Relaxed surfaces of ICu15Sn16 (R-3m)

Miller indices refer to the conventional cell with roughly a = 4.1 Å, c = 126.9 Å. A slab's termination, or an adsorbate's site, needn't be the most stable one. Unless it was free, the lattice is the bulk crystal's, which may come from another functional.

A (11-20) slab (75 Cu, 5 I and 80 Sn atoms), relaxed in r2SCAN+rVV10:
160
Lattice="7.1153 0 0 2.3718 42.3207 0 0 0 22.496" pbc="T T F"
I 0 0 7.137
Sn 7.158 5.186 7.117
Sn 2.36 7.4 7.125
Sn 7.096 9.962 7.15
Sn 2.403 12.47 7.147
Sn 7.085 29.85 7.147
Sn 2.391 32.359 7.15
Sn 7.127 34.921 7.125
Sn 2.329 37.134 7.117
Cu 4.745 6.24 7.246
Cu 4.745 11.196 7.24
Sn 7.11 14.906 7.157
Sn 2.416 17.429 7.164
Sn 7.102 19.933 7.156
Sn 2.385 22.388 7.156
Sn 7.071 24.892 7.164
Sn 2.377 27.414 7.157
Cu 4.743 31.125 7.24
Cu 4.742 36.081 7.246
Cu 4.91 3.79 7.299
Cu 4.736 8.702 7.255
Cu 4.758 13.685 7.257
Cu 4.763 16.174 7.257
Cu 4.762 18.669 7.257
Cu 4.744 21.16 7.257
Cu 4.725 23.651 7.257
Cu 4.724 26.147 7.257
Cu 4.729 28.636 7.257
Cu 4.751 33.618 7.255
Cu 4.577 38.531 7.299
Sn 2.666 2.42 7.432
Sn 6.822 39.9 7.432
I 3.558 0 9.141
Cu 1.219 3.735 9.107
Cu 8.268 38.586 9.107
Sn 6.096 2.41 9.167
Sn 3.568 4.958 9.232
Sn 6.023 7.458 9.182
Cu 1.224 8.699 9.165
Sn 3.534 9.954 9.19
Cu 1.215 11.196 9.188
Sn 6.005 12.429 9.176
Cu 1.202 13.683 9.213
Sn 3.515 14.928 9.189
Cu 1.197 16.173 9.191
Sn 5.995 17.419 9.186
Cu 1.189 18.668 9.193
Sn 3.504 19.912 9.183
Cu 1.186 21.16 9.211
Sn 5.983 22.409 9.183
Cu 8.298 23.653 9.193
Sn 3.492 24.901 9.186
Cu 8.29 26.148 9.191
Sn 5.972 27.393 9.189
Cu 8.285 28.638 9.213
Sn 3.482 29.892 9.176
Cu 8.272 31.125 9.188
Sn 5.953 32.367 9.19
Cu 8.263 33.622 9.165
Sn 3.464 34.863 9.182
Sn 5.919 37.362 9.232
Sn 3.391 39.91 9.167
Cu 1.235 6.209 9.273
Cu 8.252 36.112 9.273
I 0 0 11.248
Sn 2.392 2.544 11.248
Cu 4.823 3.658 11.248
Sn 7.197 4.843 11.248
Cu 4.837 6.176 11.248
Sn 2.427 7.469 11.248
Cu 4.78 8.688 11.248
Sn 7.167 9.919 11.248
Cu 4.792 11.185 11.248
Sn 2.402 12.418 11.248
Cu 4.763 13.68 11.248
Sn 7.129 14.935 11.248
Cu 4.755 16.174 11.248
Sn 2.376 17.424 11.248
Cu 4.746 18.667 11.248
Sn 7.115 19.906 11.248
Cu 4.744 21.16 11.248
Sn 2.372 22.415 11.248
Cu 4.741 23.654 11.248
Sn 7.111 24.897 11.248
Cu 4.732 26.147 11.248
Sn 2.358 27.386 11.248
Cu 4.724 28.641 11.248
Sn 7.085 29.902 11.248
Cu 4.695 31.135 11.248
Sn 2.32 32.402 11.248
Cu 4.707 33.633 11.248
Sn 7.06 34.852 11.248
Cu 4.65 36.144 11.248
Sn 2.29 37.478 11.248
Cu 4.664 38.663 11.248
Sn 7.095 39.777 11.248
Cu 1.235 6.209 13.223
Cu 8.252 36.112 13.223
Sn 6.096 2.41 13.329
Sn 3.568 4.958 13.264
Sn 6.023 7.458 13.314
Cu 1.224 8.699 13.331
Sn 3.534 9.954 13.306
Cu 1.215 11.196 13.308
Sn 6.005 12.429 13.32
Cu 1.202 13.683 13.283
Sn 3.515 14.928 13.307
Cu 1.197 16.173 13.305
Sn 5.995 17.419 13.31
Cu 1.189 18.668 13.303
Sn 3.504 19.912 13.313
Cu 1.186 21.16 13.285
Sn 5.983 22.409 13.313
Cu 8.298 23.653 13.303
Sn 3.492 24.901 13.31
Cu 8.29 26.148 13.305
Sn 5.972 27.393 13.307
Cu 8.285 28.638 13.283
Sn 3.482 29.892 13.32
Cu 8.272 31.125 13.308
Sn 5.953 32.367 13.306
Cu 8.263 33.622 13.331
Sn 3.464 34.863 13.314
Sn 5.919 37.362 13.264
Sn 3.391 39.91 13.329
I 3.558 0 13.355
Cu 1.219 3.735 13.389
Cu 8.268 38.586 13.389
Sn 2.666 2.42 15.064
Sn 6.822 39.9 15.064
Cu 4.91 3.79 15.197
Cu 4.736 8.702 15.241
Cu 4.758 13.685 15.239
Cu 4.763 16.174 15.239
Cu 4.762 18.669 15.239
Cu 4.744 21.16 15.239
Cu 4.725 23.651 15.239
Cu 4.724 26.147 15.239
Cu 4.729 28.636 15.239
Cu 4.751 33.618 15.241
Cu 4.577 38.531 15.197
Cu 4.745 6.24 15.25
Sn 7.096 9.962 15.346
Cu 4.745 11.196 15.256
Sn 2.403 12.47 15.349
Sn 7.11 14.906 15.339
Sn 2.416 17.429 15.332
Sn 7.102 19.933 15.34
Sn 2.385 22.388 15.34
Sn 7.071 24.892 15.332
Sn 2.377 27.414 15.339
Sn 7.085 29.85 15.349
Cu 4.743 31.125 15.256
Sn 2.391 32.359 15.346
Cu 4.742 36.081 15.25
I 0 0 15.359
Sn 7.158 5.186 15.379
Sn 2.36 7.4 15.372
Sn 7.127 34.921 15.372
Sn 2.329 37.134 15.379
